Relaxed point defects in W (Im-3m)

Each is one defect in a periodic cell, named by the atoms that it adds and removes. Nearby atoms may have rearranged, and its site needn't be the most stable one. Unless it was free, the lattice is the bulk crystal's, which may come from another functional.

Nb in place of one W atom (NbW53), relaxed in r2SCAN:
54
Lattice="0 0 -9.5066 0 9.5066 0 9.5066 0 0" pbc="T T T"
W 1.593 1.593 -7.913
W 4.753 1.585 -7.922
W 7.913 1.593 -7.913
W 1.585 4.753 -7.922
W 4.753 4.753 -7.924
W 7.922 4.753 -7.922
W 1.593 7.913 -7.913
W 4.753 7.922 -7.922
W 7.913 7.913 -7.913
W 0 0 -6.333
W 3.171 0 -6.336
W 6.336 0 -6.336
W 0 3.171 -6.336
W 3.168 3.168 -6.339
W 6.339 3.168 -6.339
W 0 6.336 -6.336
W 3.168 6.339 -6.339
W 6.339 6.339 -6.339
W 1.585 1.585 -4.753
W 4.753 1.583 -4.753
W 7.922 1.585 -4.753
W 1.583 4.753 -4.753
W 4.753 4.753 -4.753
W 7.924 4.753 -4.753
W 1.585 7.922 -4.753
W 4.753 7.924 -4.753
W 7.922 7.922 -4.753
W 0 0 -3.174
W 3.171 0 -3.171
W 6.336 0 -3.171
W 0 3.171 -3.171
W 3.168 3.168 -3.168
W 6.339 3.168 -3.168
W 0 6.336 -3.171
W 3.168 6.339 -3.168
W 6.339 6.339 -3.168
W 1.593 1.593 -1.593
W 4.753 1.585 -1.585
W 7.913 1.593 -1.593
W 1.585 4.753 -1.585
W 4.753 4.753 -1.583
W 7.922 4.753 -1.585
W 1.593 7.913 -1.593
W 4.753 7.922 -1.585
W 7.913 7.913 -1.593
Nb 0 0 0
W 3.174 0 0
W 6.333 0 0
W 0 3.174 0
W 3.171 3.171 0
W 6.336 3.171 0
W 0 6.333 0
W 3.171 6.336 0
W 6.336 6.336 0
